Relaxed structures from a DFT study of atomic H adsorbed on amorphous Al2O3 with 7.2 OH per nm²

They can include metastable forms and reference structures, such as a clean host or a free molecule. Learned potentials proposed many of the starting structures, and made any amorphous part.

A slab (Al36H15O61, net moment 1 μB), relaxed in r2SCAN+rVV10 with the first 52 atoms held:
112
Lattice="10.3634 0 0 -0.0736 10.699 0 0 0 29" pbc="T T F"
H 0.559 4.656 5
H 9.607 0.713 5.199
H 5.632 10.403 5.731
O 0.467 5.129 5.829
O 9.748 10.666 5.761
H 9.216 6.821 6.071
O 5.081 10.394 6.52
H 5.85 3.325 6.611
H 1.074 0.032 6.696
O 8.667 6.339 6.703
O 9.895 2.857 6.856
O 7.309 9.059 6.923
O 7.394 1.112 7.008
O 5.21 2.731 7.013
O 2.407 3.369 7.13
Al 9.449 4.684 7.081
Al 1.776 5.05 7.104
O 2.843 6.349 7.106
Al 8.641 10.293 7.097
O 1.708 0.529 7.281
Al 1.059 2.227 7.485
Al 5.694 1.061 7.626
O 7.882 4.029 7.639
O 9.609 8.793 7.656
Al 8.473 2.212 7.85
Al 5.698 9.097 7.78
Al 8.071 7.673 7.858
O 3.776 9.044 8.201
Al 3.864 3.176 8.336
O 0.419 4.942 8.326
O 9.387 0.712 8.424
Al 3.141 7.388 8.432
O 4.031 1.361 8.509
O 6.329 7.542 8.528
Al 2.936 10.63 8.5
O 5.972 10.427 8.972
Al 6.879 4.149 9.114
O 0.801 2.328 9.245
O 5.134 4.168 9.174
Al 10.305 8.272 9.16
O 1.593 7.613 9.329
O 9.011 7.104 9.36
O 7.605 2.534 9.503
O 2.728 4.054 9.619
Al 0.226 0.58 9.739
O 4.096 6.629 9.674
Al 0.954 4.024 9.782
O 1.936 10.629 9.955
O 7.274 5.504 10.122
Al 5.875 6.843 10.183
O 9.971 9.604 10.252
Al 4.009 4.947 10.604
Al 5.875 10.119 10.639
Al 8.892 5.935 10.701
O 10.07 4.563 10.959
Al 8.009 1.803 11.088
Al 1.997 7.282 11.08
O 9.729 1.303 11.21
O 6.364 8.449 11.19
O 4.38 10.556 11.499
O 6.877 0.543 11.584
O 2.479 5.655 11.572
O 5.239 5.967 11.62
O 0.287 7.44 11.686
Al 2.55 10.396 11.685
O 4.493 3.595 11.809
Al 10.096 9.142 11.9
O 2.76 8.532 12.068
O 7.636 3.07 12.24
O 2.286 1.455 12.296
O 8.631 5.935 12.518
O 0.896 10.232 12.523
Al 0.397 1.216 12.711
Al 3.51 2.54 12.803
Al 6.013 3.346 12.801
Al 9.715 4.383 12.82
Al 7.069 8.513 12.861
Al 5.352 0.232 13.041
O 8.819 8.63 12.968
Al 2.269 5.412 13.304
Al 5.146 6.155 13.322
O 0.151 2.878 13.355
O 5.071 1.915 13.507
Al 9.97 7.065 13.472
O 0.567 5.526 13.569
O 2.594 3.723 13.814
O 6.503 7.154 13.802
O 6.607 9.98 13.796
H 1.665 3.346 13.9
O 6.05 4.726 13.926
O 3.509 6.56 13.889
Al 2.865 8.358 13.942
O 3.86 10.03 13.902
O 9.443 0.801 13.977
Al 7.65 5.661 14.109
O 1.006 8.057 14.191
O 8.653 4.191 14.387
Al 9.108 2.497 14.585
Al 8.026 10.61 14.686
H 3.854 10.131 14.872
O 8.869 6.773 14.952
H 0.891 8.319 15.115
O 7.623 1.589 15.284
H 8.574 7.617 15.358
O 3.047 8.605 15.697
H 6.852 1.92 15.752
O 8.387 9.387 15.859
O 10.121 2.633 16.191
H 0.541 2.036 16.295
H 3.143 7.858 16.286
H 0.064 3.54 16.389
H 8.937 9.59 16.619

A slab (Al36H15O61, net moment 1 μB), relaxed in r2SCAN+rVV10 with the first 52 atoms held:
112
Lattice="10.3634 0 0 -0.0736 10.699 0 0 0 29" pbc="T T F"
H 0.559 4.656 5
H 9.607 0.713 5.199
H 5.632 10.403 5.731
O 0.467 5.129 5.829
O 9.748 10.666 5.761
H 9.216 6.821 6.071
O 5.081 10.394 6.52
H 5.85 3.325 6.611
H 1.074 0.032 6.696
O 8.667 6.339 6.703
O 9.895 2.857 6.856
O 7.309 9.059 6.923
O 7.394 1.112 7.008
O 5.21 2.731 7.013
O 2.407 3.369 7.13
Al 9.449 4.684 7.081
Al 1.776 5.05 7.104
O 2.843 6.349 7.106
Al 8.641 10.293 7.097
O 1.708 0.529 7.281
Al 1.059 2.227 7.485
Al 5.694 1.061 7.626
O 7.882 4.029 7.639
O 9.609 8.793 7.656
Al 8.473 2.212 7.85
Al 5.698 9.097 7.78
Al 8.071 7.673 7.858
O 3.776 9.044 8.201
Al 3.864 3.176 8.336
O 0.419 4.942 8.326
O 9.387 0.712 8.424
Al 3.141 7.388 8.432
O 4.031 1.361 8.509
O 6.329 7.542 8.528
Al 2.936 10.63 8.5
O 5.972 10.427 8.972
Al 6.879 4.149 9.114
O 0.801 2.328 9.245
O 5.134 4.168 9.174
Al 10.305 8.272 9.16
O 1.593 7.613 9.329
O 9.011 7.104 9.36
O 7.605 2.534 9.503
O 2.728 4.054 9.619
Al 0.226 0.58 9.739
O 4.096 6.629 9.674
Al 0.954 4.024 9.782
O 1.936 10.629 9.955
O 7.274 5.504 10.122
Al 5.875 6.843 10.183
O 9.971 9.604 10.252
Al 4.009 4.947 10.604
Al 5.877 10.157 10.644
Al 8.891 5.94 10.694
O 10.038 4.536 10.934
Al 8.036 1.835 11.098
Al 1.998 7.261 11.07
O 9.737 1.293 11.23
O 6.359 8.471 11.181
O 4.378 10.559 11.525
O 6.854 0.622 11.59
O 2.463 5.632 11.581
O 5.234 5.969 11.621
O 0.265 7.391 11.67
Al 2.548 10.377 11.676
O 4.516 3.589 11.821
Al 10.085 9.109 11.893
O 2.756 8.509 12.067
O 2.284 1.427 12.346
O 7.762 3.139 12.307
O 8.591 5.858 12.538
O 0.901 10.188 12.511
Al 0.399 1.17 12.735
Al 9.623 4.257 12.73
Al 3.52 2.53 12.805
Al 6.051 3.321 12.803
Al 7.05 8.509 12.842
O 8.808 8.57 12.958
Al 5.349 0.223 13.07
Al 2.213 5.374 13.307
Al 5.105 6.132 13.319
O 0.077 2.826 13.386
Al 9.957 7 13.438
O 5.085 1.913 13.525
O 0.492 5.426 13.544
O 2.595 3.698 13.838
O 6.457 7.163 13.798
O 6.634 9.978 13.778
O 6.076 4.719 13.916
O 3.472 6.517 13.9
Al 2.852 8.324 13.933
O 3.897 9.975 13.936
H 1.694 3.313 14.011
O 9.545 0.679 14.058
Al 7.587 5.726 14.093
O 0.993 7.971 14.171
O 8.661 4.207 14.609
Al 8.06 10.548 14.693
Al 9.3 2.347 14.796
O 8.855 6.743 14.948
H 3.908 10.031 14.91
H 0.902 8.182 15.111
H 9.292 4.588 15.25
O 7.675 1.533 15.268
H 8.593 7.6 15.365
O 2.971 8.569 15.702
H 6.981 1.86 15.846
O 8.354 9.295 15.864
O 10.139 2.762 16.243
H 3.149 7.817 16.267
H 8.887 9.483 16.64
H 0.331 2.174 16.751

A slab (Al36H15O61, net moment 1 μB), relaxed in r2SCAN+rVV10 with the first 52 atoms held:
112
Lattice="10.3634 0 0 -0.0736 10.699 0 0 0 29" pbc="T T F"
H 0.559 4.656 5
H 9.607 0.713 5.199
H 5.632 10.403 5.731
O 0.467 5.129 5.829
O 9.748 10.666 5.761
H 9.216 6.821 6.071
O 5.081 10.394 6.52
H 5.85 3.325 6.611
H 1.074 0.032 6.696
O 8.667 6.339 6.703
O 9.895 2.857 6.856
O 7.309 9.059 6.923
O 7.394 1.112 7.008
O 5.21 2.731 7.013
O 2.407 3.369 7.13
Al 9.449 4.684 7.081
Al 1.776 5.05 7.104
O 2.843 6.349 7.106
Al 8.641 10.293 7.097
O 1.708 0.529 7.281
Al 1.059 2.227 7.485
Al 5.694 1.061 7.626
O 7.882 4.029 7.639
O 9.609 8.793 7.656
Al 8.473 2.212 7.85
Al 5.698 9.097 7.78
Al 8.071 7.673 7.858
O 3.776 9.044 8.201
Al 3.864 3.176 8.336
O 0.419 4.942 8.326
O 9.387 0.712 8.424
Al 3.141 7.388 8.432
O 4.031 1.361 8.509
O 6.329 7.542 8.528
Al 2.936 10.63 8.5
O 5.972 10.427 8.972
Al 6.879 4.149 9.114
O 0.801 2.328 9.245
O 5.134 4.168 9.174
Al 10.305 8.272 9.16
O 1.593 7.613 9.329
O 9.011 7.104 9.36
O 7.605 2.534 9.503
O 2.728 4.054 9.619
Al 0.226 0.58 9.739
O 4.096 6.629 9.674
Al 0.954 4.024 9.782
O 1.936 10.629 9.955
O 7.274 5.504 10.122
Al 5.875 6.843 10.183
O 9.971 9.604 10.252
Al 4.009 4.947 10.604
Al 5.891 10.111 10.639
Al 8.887 5.932 10.703
O 10.067 4.561 10.962
Al 8.011 1.822 11.092
Al 1.991 7.263 11.073
O 9.741 1.323 11.213
O 6.393 8.448 11.195
O 4.396 10.523 11.519
O 6.875 0.555 11.59
O 2.486 5.653 11.578
O 5.233 5.979 11.627
O 0.287 7.442 11.689
Al 2.557 10.415 11.679
O 4.514 3.571 11.773
Al 10.096 9.137 11.895
O 2.747 8.542 12.036
O 7.621 3.124 12.18
O 2.311 1.436 12.318
O 8.632 5.942 12.521
O 0.886 10.229 12.547
Al 0.4 1.219 12.711
Al 3.496 2.593 12.837
Al 6.011 3.346 12.787
Al 9.704 4.388 12.823
Al 7.081 8.509 12.879
Al 5.396 0.257 13.02
O 8.838 8.641 12.995
O 0.324 2.934 13.329
Al 2.288 5.354 13.32
Al 5.144 6.155 13.331
O 5.07 1.911 13.506
Al 9.978 7.063 13.485
O 0.577 5.549 13.56
H 1.262 3.255 13.664
O 2.645 3.746 13.817
O 6.507 7.152 13.816
O 6.624 9.991 13.802
O 9.404 0.941 13.92
O 6.053 4.725 13.923
O 3.493 6.609 13.884
Al 2.847 8.347 13.855
O 3.815 9.97 13.955
Al 7.655 5.632 14.109
O 8.672 4.141 14.34
O 1.026 8.096 14.26
Al 8.067 10.651 14.662
H 3.7 10.375 14.832
Al 9.174 2.518 14.879
H 0.671 8.761 14.871
O 8.876 6.741 14.953
O 7.632 1.547 15.391
H 8.603 7.58 15.379
O 3.061 8.417 15.849
O 8.625 9.413 15.753
H 6.978 1.76 16.058
H 3.975 8.537 16.2
O 10.161 2.475 16.278
H 2.686 7.645 16.318
H 0.357 3.212 16.519
H 8.844 9.656 16.655

A slab (Al36H15O61, net moment 1 μB), relaxed in r2SCAN+rVV10 with the first 52 atoms held:
112
Lattice="10.3634 0 0 -0.0736 10.699 0 0 0 29" pbc="T T F"
H 0.559 4.656 5
H 9.607 0.713 5.199
H 5.632 10.403 5.731
O 0.467 5.129 5.829
O 9.748 10.666 5.761
H 9.216 6.821 6.071
O 5.081 10.394 6.52
H 5.85 3.325 6.611
H 1.074 0.032 6.696
O 8.667 6.339 6.703
O 9.895 2.857 6.856
O 7.309 9.059 6.923
O 7.394 1.112 7.008
O 5.21 2.731 7.013
O 2.407 3.369 7.13
Al 9.449 4.684 7.081
Al 1.776 5.05 7.104
O 2.843 6.349 7.106
Al 8.641 10.293 7.097
O 1.708 0.529 7.281
Al 1.059 2.227 7.485
Al 5.694 1.061 7.626
O 7.882 4.029 7.639
O 9.609 8.793 7.656
Al 8.473 2.212 7.85
Al 5.698 9.097 7.78
Al 8.071 7.673 7.858
O 3.776 9.044 8.201
Al 3.864 3.176 8.336
O 0.419 4.942 8.326
O 9.387 0.712 8.424
Al 3.141 7.388 8.432
O 4.031 1.361 8.509
O 6.329 7.542 8.528
Al 2.936 10.63 8.5
O 5.972 10.427 8.972
Al 6.879 4.149 9.114
O 0.801 2.328 9.245
O 5.134 4.168 9.174
Al 10.305 8.272 9.16
O 1.593 7.613 9.329
O 9.011 7.104 9.36
O 7.605 2.534 9.503
O 2.728 4.054 9.619
Al 0.226 0.58 9.739
O 4.096 6.629 9.674
Al 0.954 4.024 9.782
O 1.936 10.629 9.955
O 7.274 5.504 10.122
Al 5.875 6.843 10.183
O 9.971 9.604 10.252
Al 4.009 4.947 10.604
Al 5.887 10.124 10.643
Al 8.892 5.934 10.7
O 10.05 4.543 10.949
Al 8.017 1.817 11.087
Al 1.987 7.265 11.083
O 9.745 1.329 11.21
O 6.371 8.45 11.193
O 4.388 10.533 11.504
O 6.89 0.556 11.576
O 2.476 5.648 11.571
O 5.235 5.971 11.62
O 0.263 7.419 11.659
Al 2.551 10.395 11.688
O 4.516 3.567 11.769
Al 10.093 9.122 11.897
O 2.731 8.533 12.063
O 7.641 3.127 12.18
O 2.308 1.424 12.324
O 8.606 5.924 12.51
O 0.876 10.223 12.534
Al 0.397 1.203 12.713
Al 3.494 2.586 12.83
Al 6.015 3.332 12.782
Al 9.656 4.348 12.801
Al 7.061 8.505 12.873
Al 5.34 0.231 13.049
O 8.812 8.614 12.959
O 0.299 2.912 13.34
Al 2.264 5.353 13.318
Al 5.129 6.139 13.325
O 5.073 1.911 13.497
O 0.538 5.504 13.519
Al 9.951 7.034 13.454
H 1.244 3.25 13.653
O 2.619 3.734 13.794
O 6.488 7.144 13.808
O 6.62 9.992 13.788
O 9.396 0.92 13.923
O 6.046 4.713 13.917
O 3.492 6.566 13.877
Al 2.843 8.331 13.933
O 3.884 9.983 13.912
Al 7.64 5.625 14.097
O 0.978 8.034 14.168
O 8.652 4.133 14.345
Al 8.044 10.651 14.658
Al 9.175 2.51 14.868
O 8.855 6.736 14.941
H 3.887 10.052 14.883
H 0.839 8.339 15.074
H 8.573 7.582 15.347
O 7.617 1.557 15.375
O 2.993 8.607 15.692
O 8.487 9.41 15.789
H 1.31 5.468 15.876
H 7.019 1.767 16.091
O 10.131 2.472 16.29
H 3.032 7.857 16.285
H 0.344 3.198 16.523
H 8.977 9.658 16.575

A slab (Al36H14O61), relaxed in r2SCAN+rVV10 with the first 52 atoms held:
111
Lattice="10.3634 0 0 -0.0736 10.699 0 0 0 29" pbc="T T F"
H 0.559 4.656 5
H 9.607 0.713 5.199
H 5.632 10.403 5.731
O 0.467 5.129 5.829
O 9.748 10.666 5.761
H 9.216 6.821 6.071
O 5.081 10.394 6.52
H 5.85 3.325 6.611
H 1.074 0.032 6.696
O 8.667 6.339 6.703
O 9.895 2.857 6.856
O 7.309 9.059 6.923
O 7.394 1.112 7.008
O 5.21 2.731 7.013
O 2.407 3.369 7.13
Al 9.449 4.684 7.081
Al 1.776 5.05 7.104
O 2.843 6.349 7.106
Al 8.641 10.293 7.097
O 1.708 0.529 7.281
Al 1.059 2.227 7.485
Al 5.694 1.061 7.626
O 7.882 4.029 7.639
O 9.609 8.793 7.656
Al 8.473 2.212 7.85
Al 5.698 9.097 7.78
Al 8.071 7.673 7.858
O 3.776 9.044 8.201
Al 3.864 3.176 8.336
O 0.419 4.942 8.326
O 9.387 0.712 8.424
Al 3.141 7.388 8.432
O 4.031 1.361 8.509
O 6.329 7.542 8.528
Al 2.936 10.63 8.5
O 5.972 10.427 8.972
Al 6.879 4.149 9.114
O 0.801 2.328 9.245
O 5.134 4.168 9.174
Al 10.305 8.272 9.16
O 1.593 7.613 9.329
O 9.011 7.104 9.36
O 7.605 2.534 9.503
O 2.728 4.054 9.619
Al 0.226 0.58 9.739
O 4.096 6.629 9.674
Al 0.954 4.024 9.782
O 1.936 10.629 9.955
O 7.274 5.504 10.122
Al 5.875 6.843 10.183
O 9.971 9.604 10.252
Al 4.009 4.947 10.604
Al 5.878 10.119 10.64
Al 8.893 5.927 10.706
O 10.069 4.555 10.956
Al 8.004 1.817 11.092
Al 1.992 7.277 11.081
O 9.724 1.311 11.205
O 6.368 8.453 11.196
O 4.38 10.547 11.498
O 6.868 0.555 11.584
O 2.482 5.653 11.57
O 5.236 5.974 11.62
O 0.283 7.436 11.67
Al 2.547 10.4 11.684
O 4.491 3.602 11.809
Al 10.101 9.139 11.901
O 2.75 8.533 12.066
O 7.6 3.121 12.171
O 2.304 1.441 12.303
O 8.628 5.93 12.513
O 0.892 10.241 12.522
Al 0.376 1.227 12.716
Al 3.507 2.551 12.8
Al 6.013 3.347 12.807
Al 9.708 4.348 12.832
Al 7.075 8.517 12.875
Al 5.367 0.238 13.032
O 8.823 8.617 12.959
Al 2.262 5.398 13.303
Al 5.148 6.156 13.323
O 0.224 2.889 13.355
O 5.062 1.914 13.5
O 0.562 5.526 13.547
Al 9.958 7.048 13.456
O 2.589 3.718 13.81
O 6.502 7.154 13.805
O 6.627 9.998 13.792
H 1.633 3.345 13.863
O 6.04 4.727 13.933
O 3.504 6.557 13.886
Al 2.855 8.348 13.933
O 3.9 9.992 13.907
O 9.443 0.836 13.964
Al 7.661 5.628 14.104
O 0.997 8.05 14.174
O 8.652 4.152 14.352
Al 8.035 10.665 14.689
Al 9.275 2.525 14.793
O 8.863 6.76 14.941
H 3.928 10.055 14.878
H 0.869 8.309 15.095
O 7.64 1.602 15.321
H 8.563 7.602 15.342
O 3.021 8.606 15.693
O 8.4 9.407 15.833
H 7.013 1.885 15.986
O 10.212 2.632 16.235
H 3.086 7.853 16.279
H 0.217 1.868 16.674
H 8.836 9.601 16.662
